Relaxed point defects in Co13Ni2 (P-1)

Each is one defect in a periodic cell, named by the atoms that it adds and removes. Nearby atoms may have rearranged, and its site needn't be the most stable one. Unless it was free, the lattice is the bulk crystal's, which may come from another functional.

One interstitial H atom (Co52HNi8, net moment 100.9 μB), relaxed in r2SCAN with the lattice free:
61
Lattice="3.2259 -4.779 6.827 8.5108 0.7677 -0.7861 1.912 7.3767 4.6823" pbc="T T T"
Co 0.039 0.006 0.015
Co 7.241 1.009 1.328
Co 4.977 2.024 1.309
Ni 5.235 -0.401 1.729
Co 2.981 0.623 1.712
Co 0.725 1.638 1.704
Ni 0.986 -0.79 2.127
Co 7.697 5.081 2.595
Co 10.219 1.629 3.044
Ni 7.966 2.654 3.029
Co 5.705 3.678 3.009
Co 3.449 4.693 2.991
Co 5.963 1.246 3.434
Ni 3.71 2.27 3.421
Co 1.45 3.293 3.402
Co 10.481 -0.798 3.473
Co 8.224 0.232 3.451
Co 3.966 -0.151 3.842
Co 8.48 -2.197 3.883
Co 6.224 -1.183 3.865
Co 4.235 -2.585 4.274
Co 8.417 6.714 4.329
Co 8.688 4.3 4.721
Co 6.432 5.324 4.717
Co 4.173 6.344 4.703
Co 6.696 2.896 5.129
Co 4.432 3.914 5.117
Co 2.181 4.939 5.109
Co 8.954 1.873 5.154
Co 4.7 1.487 5.548
Co 2.443 2.511 5.522
Co 9.218 -0.557 5.587
Co 6.958 0.466 5.575
Co 9.454 -2.959 6.033
Co 7.208 -1.962 5.991
Co 4.962 -0.939 5.982
Co 2.7 0.081 5.967
Co 5.222 -3.37 6.395
Co 2.963 -2.341 6.391
Co 9.413 5.948 6.431
Co 7.423 4.547 6.838
Co 5.158 5.561 6.826
Co 9.684 3.513 6.863
Co 3.165 4.162 7.233
Ni 9.937 1.082 7.279
Co 7.689 2.115 7.269
Co 5.43 3.125 7.256
Co 10.207 -1.338 7.722
Co 7.946 -0.325 7.697
Ni 5.689 0.702 7.674
Co 3.43 1.722 7.654
Co 5.948 -1.724 8.11
Co 3.689 -0.708 8.088
Co 10.624 2.724 8.973
Ni 8.401 3.768 8.977
Ni 4.16 3.398 9.349
Co 8.665 1.336 9.398
Co 6.417 2.347 9.384
Co 4.431 0.923 9.771
H 12.165 3.071 9.822
Co 9.385 2.981 11.107
